Relaxed structures: Pm-3m FeNi3(100) on I4/mmm Ca4Bi2O(001)

2 cells of FeNi3(100) on 1 of Ca4Bi2O(001), with [01-1] along [010]; the film is strained by −4.7% and −4.7% in the plane and +5.2% along its normal. The learned potential PET-MAD placed the film on the substrate, for up to three pairs of terminations. DFT then relaxed up to 6 Å on each side of the interface, with the rest of the substrate held and the rest of the film rigid, and the same atoms of each slab alone.

The interface (6 Bi, 12 Ca, 8 Fe, 24 Ni and 3 O atoms), relaxed in r2SCAN+rVV10:
53
Lattice="4.7218 0 0 0 4.7218 0 0 0 50.4" pbc="T T F"
Ca 4.719 0 6.88
Bi 2.355 2.361 7.024
O 4.721 4.72 9.342
Ca 0 2.36 9.407
Ca 2.358 4.721 9.406
Bi 2.361 2.361 11.725
Ca 0 0 12.096
Ca 2.361 2.361 14.954
Bi 0 0 15.325
Ca 2.361 0 17.642
Ca 0 2.361 17.642
O 2.361 2.361 17.642
Bi 0 0 19.958
Ca 2.361 2.361 20.329
Ca 0 0 23.187
Bi 2.361 2.361 23.559
Ca 0.002 2.36 25.825
O 0.002 4.721 25.759
Ca 2.363 4.721 25.825
Bi 2.366 2.358 28.256
Ca 0.005 4.719 28.366
Ni 1.199 1.182 30.661
Ni 3.543 1.182 30.662
Ni 1.199 3.527 30.66
Ni 3.543 3.526 30.661
Fe 0.011 2.354 32.434
Ni 0.01 4.715 32.428
Fe 2.371 4.715 32.434
Ni 2.371 2.354 32.504
Ni 1.189 1.171 34.301
Ni 3.554 1.171 34.301
Ni 1.189 3.537 34.301
Ni 3.554 3.537 34.301
Fe 0.011 2.354 36.139
Ni 2.371 2.354 36.139
Ni 0.011 4.715 36.139
Fe 2.371 4.715 36.139
Ni 1.191 1.174 37.983
Ni 3.552 1.174 37.983
Ni 1.191 3.535 37.983
Ni 3.552 3.535 37.983
Fe 0.011 2.354 39.827
Ni 2.371 2.354 39.827
Ni 0.011 4.715 39.827
Fe 2.371 4.715 39.827
Ni 1.191 1.174 41.67
Ni 3.552 1.174 41.67
Ni 1.191 3.535 41.67
Ni 3.552 3.535 41.67
Fe 0.011 2.354 43.513
Ni 2.371 2.354 43.513
Ni 0.011 4.715 43.513
Fe 2.371 4.715 43.513

The strained slab of Pm-3m FeNi3(100) alone (8 Fe and 24 Ni atoms), relaxed in r2SCAN+rVV10:
32
Lattice="4.7218 0 0 0 4.7218 0 0 0 25.92" pbc="T T F"
Ni 1.192 1.173 6.558
Ni 3.553 1.173 6.558
Ni 1.192 3.534 6.558
Ni 3.553 3.534 6.558
Fe 0.011 2.353 8.316
Fe 2.372 4.714 8.316
Ni 2.372 2.353 8.373
Ni 0.011 4.714 8.373
Ni 1.192 1.173 10.198
Ni 3.553 1.173 10.198
Ni 1.192 3.534 10.198
Ni 3.553 3.534 10.198
Fe 0.011 2.353 12.038
Ni 2.372 2.353 12.038
Ni 0.011 4.714 12.038
Fe 2.372 4.714 12.038
Ni 1.192 1.173 13.882
Ni 3.553 1.173 13.882
Ni 1.192 3.534 13.882
Ni 3.553 3.534 13.882
Fe 0.011 2.353 15.725
Ni 2.372 2.353 15.725
Ni 0.011 4.714 15.725
Fe 2.372 4.714 15.725
Ni 1.192 1.173 17.569
Ni 3.553 1.173 17.569
Ni 1.192 3.534 17.569
Ni 3.553 3.534 17.569
Fe 0.011 2.353 19.412
Ni 2.372 2.353 19.412
Ni 0.011 4.714 19.412
Fe 2.372 4.714 19.412

The interface (6 Bi, 12 Ca, 8 Fe, 24 Ni and 3 O atoms), relaxed in r2SCAN+rVV10:
53
Lattice="4.7218 0 0 0 4.7218 0 0 0 50.4" pbc="T T F"
Ca 4.719 0 6.791
Bi 2.355 2.361 6.935
Ca 0 2.36 9.318
Ca 2.358 4.721 9.316
O 4.721 4.72 9.253
Bi 2.361 2.361 11.636
Ca 0 0 12.007
Ca 2.361 2.361 14.865
Bi 0 0 15.236
Ca 2.361 0 17.553
Ca 0 2.361 17.553
O 2.361 2.361 17.553
Bi 0 0 19.869
Ca 2.361 2.361 20.24
Ca 0 0 23.098
Bi 2.361 2.361 23.469
O 0.001 0.001 25.685
Ca 2.362 0.001 25.745
Ca 0.001 2.362 25.745
Bi 2.363 2.363 28.115
Ca 0.004 0.003 28.386
Fe 3.308 1.355 30.801
Fe 1.357 3.306 30.8
Ni 0.961 0.959 31.021
Ni 3.706 3.704 31.01
Ni 2.331 2.329 32.792
Ni 4.691 2.329 32.777
Ni 2.332 4.689 32.777
Ni 4.692 4.689 32.874
Fe 3.519 1.141 34.628
Fe 1.144 3.516 34.629
Ni 1.163 1.161 34.656
Ni 3.499 3.497 34.657
Ni 2.332 2.329 36.486
Ni 4.693 2.329 36.486
Ni 2.332 4.69 36.486
Ni 4.693 4.69 36.486
Ni 1.151 1.149 38.329
Fe 3.512 1.149 38.329
Fe 1.151 3.509 38.329
Ni 3.512 3.509 38.329
Ni 2.332 2.329 40.173
Ni 4.693 2.329 40.173
Ni 2.332 4.69 40.173
Ni 4.693 4.69 40.173
Ni 1.151 1.149 42.016
Fe 3.512 1.149 42.016
Fe 1.151 3.509 42.016
Ni 3.512 3.509 42.016
Ni 2.332 2.329 43.86
Ni 4.693 2.329 43.86
Ni 2.332 4.69 43.86
Ni 4.693 4.69 43.86

The strained slab of Pm-3m FeNi3(100) alone (8 Fe and 24 Ni atoms), relaxed in r2SCAN+rVV10:
32
Lattice="4.7218 0 0 0 4.7218 0 0 0 25.92" pbc="T T F"
Fe 3.546 1.166 6.423
Fe 1.185 3.527 6.423
Ni 1.185 1.166 6.619
Ni 3.546 3.527 6.619
Ni 0.004 2.346 8.361
Ni 2.365 2.346 8.361
Ni 0.004 4.707 8.361
Ni 2.365 4.707 8.361
Ni 1.185 1.166 10.212
Fe 3.546 1.166 10.183
Fe 1.185 3.527 10.183
Ni 3.546 3.527 10.212
Ni 0.004 2.346 12.038
Ni 2.365 2.346 12.038
Ni 0.004 4.707 12.038
Ni 2.365 4.707 12.038
Ni 1.185 1.166 13.882
Fe 3.546 1.166 13.882
Fe 1.185 3.527 13.882
Ni 3.546 3.527 13.882
Ni 0.004 2.346 15.725
Ni 2.365 2.346 15.725
Ni 0.004 4.707 15.725
Ni 2.365 4.707 15.725
Ni 1.185 1.166 17.569
Fe 3.546 1.166 17.569
Fe 1.185 3.527 17.569
Ni 3.546 3.527 17.569
Ni 0.004 2.346 19.412
Ni 2.365 2.346 19.412
Ni 0.004 4.707 19.412
Ni 2.365 4.707 19.412
